Relaxed point defects in LaCuOS (P4/nmm)

Each is one defect in a periodic cell, named by the atoms that it adds and removes. Nearby atoms may have rearranged, and its site needn't be the most stable one. Unless it was free, the lattice is the bulk crystal's, which may come from another functional.

Cu in place of one La atom (Cu17La15O16S16, charge -2), loosely relaxed in r2SCAN:
64
Lattice="-7.9585 -7.9585 0 7.9585 -7.9585 0 0 -7.9585 8.5369" pbc="T T T"
Cu -0.952 -14.922 0.003
Cu -2.98 -12.927 0.001
Cu -2.988 -8.958 0.001
Cu 4.979 -8.958 0.001
Cu -5.025 -6.964 -0.001
Cu -2.987 -4.969 0.001
Cu 0.997 -13.005 0.062
Cu -6.962 -8.886 0.056
S -1.019 -12.908 1.326
S 3.018 -12.911 1.327
S -4.942 -8.973 1.326
S 6.939 -8.976 1.326
S -0.991 -8.947 1.316
S 2.99 -8.95 1.32
S -0.99 -4.977 1.317
S 2.99 -4.975 1.32
La 1.002 -6.962 2.947
La -2.879 -14.919 2.982
La 1 -11.044 2.978
La -2.985 -10.94 2.955
La 4.973 -10.94 2.958
La -6.959 -10.839 2.976
La -3.093 -6.963 2.982
Cu 0.991 -14.922 4.043
O -2.983 -12.918 4.232
O 4.979 -12.919 4.232
O -4.961 -10.949 4.23
O -1.007 -10.934 4.227
O 2.996 -10.935 4.23
O 6.952 -10.949 4.227
O -2.978 -8.963 4.231
O 0.995 -8.956 4.209
O 4.977 -8.961 4.232
O -1 -6.96 4.206
O 2.99 -6.961 4.209
O 0.994 -4.967 4.211
O 0.997 -16.993 4.361
O -1.059 -14.922 4.353
O 3.046 -14.922 4.352
O 0.995 -12.852 4.358
La -0.998 -16.918 5.527
La 2.991 -16.92 5.524
La -4.978 -12.937 5.47
La -1.001 -12.925 5.529
La 2.988 -12.925 5.524
La 6.964 -12.935 5.476
La -0.993 -8.944 5.473
La 2.981 -8.946 5.468
S -2.989 -18.898 7.131
S -6.967 -14.922 7.136
S -2.988 -10.945 7.131
S 0.992 -18.94 7.179
S -3.022 -14.922 7.161
S 0.99 -14.922 7.196
S 5.001 -14.921 7.167
S 0.991 -10.902 7.178
Cu -4.971 -18.895 8.529
Cu -1.011 -18.907 8.525
Cu 2.988 -18.907 8.53
Cu 0.999 -16.943 8.524
Cu -1.041 -14.922 8.499
Cu 3.012 -14.922 8.506
Cu 0.999 -12.9 8.523
Cu -1.012 -10.936 8.525

Cu in place of one La atom (Cu17La15O16S16, charge -1, atomic moments summing to 1 μB), loosely relaxed in r2SCAN:
64
Lattice="-7.9585 -7.9585 0 7.9585 -7.9585 0 0 -7.9585 8.5369" pbc="T T T"
Cu 0.997 -12.987 0.025
Cu -2.985 -8.962 0.002
Cu 1 -8.996 0.008
Cu 4.98 -8.96 -0.001
Cu -6.962 -8.903 0.021
Cu -2.986 -4.965 0.001
Cu 1 -4.929 0.009
S -1.015 -12.91 1.312
S 3.014 -12.914 1.312
S -4.945 -8.971 1.312
S -0.995 -8.956 1.328
S 2.997 -8.955 1.327
S 6.944 -8.975 1.311
S -0.996 -4.969 1.327
S 2.997 -4.969 1.327
La 0.995 -6.962 2.927
La -2.868 -14.92 2.971
La 0.995 -11.057 2.975
La -2.981 -10.941 2.96
La 4.974 -10.942 2.962
La -6.966 -10.825 2.977
La -3.102 -6.964 2.975
Cu 0.994 -14.919 4.107
O -2.974 -12.937 4.236
O 4.965 -12.937 4.237
O -0.99 -10.951 4.235
O 2.977 -10.951 4.234
O -4.98 -10.933 4.235
O 6.967 -10.932 4.234
O 0.996 -8.964 4.193
O -2.991 -8.947 4.238
O 4.985 -8.944 4.236
O -1.01 -6.962 4.193
O 2.997 -6.963 4.193
O 0.997 -4.96 4.194
O 0.996 -16.863 4.34
O -0.949 -14.921 4.334
O 2.938 -14.919 4.343
O 0.994 -12.976 4.339
La -4.986 -12.943 5.476
La 6.975 -12.94 5.474
La -0.982 -8.942 5.476
La 2.971 -8.943 5.475
La -1.026 -16.943 5.566
La 3.015 -16.943 5.567
La -1.028 -12.9 5.567
La 3.013 -12.895 5.568
S -2.989 -18.898 7.122
S -6.965 -14.922 7.122
S -3.002 -14.922 7.148
S 4.986 -14.921 7.15
S -2.989 -10.944 7.122
S 0.991 -18.917 7.157
S 0.987 -14.92 7.22
S 0.99 -10.927 7.156
Cu -0.957 -22.881 8.526
Cu -2.978 -20.884 8.536
Cu -4.969 -18.893 8.526
Cu -1.011 -18.908 8.523
Cu 2.989 -18.909 8.527
Cu -5.017 -14.923 8.523
Cu -1.045 -14.922 8.527
Cu 3.018 -14.921 8.518
Cu -1.012 -10.936 8.523
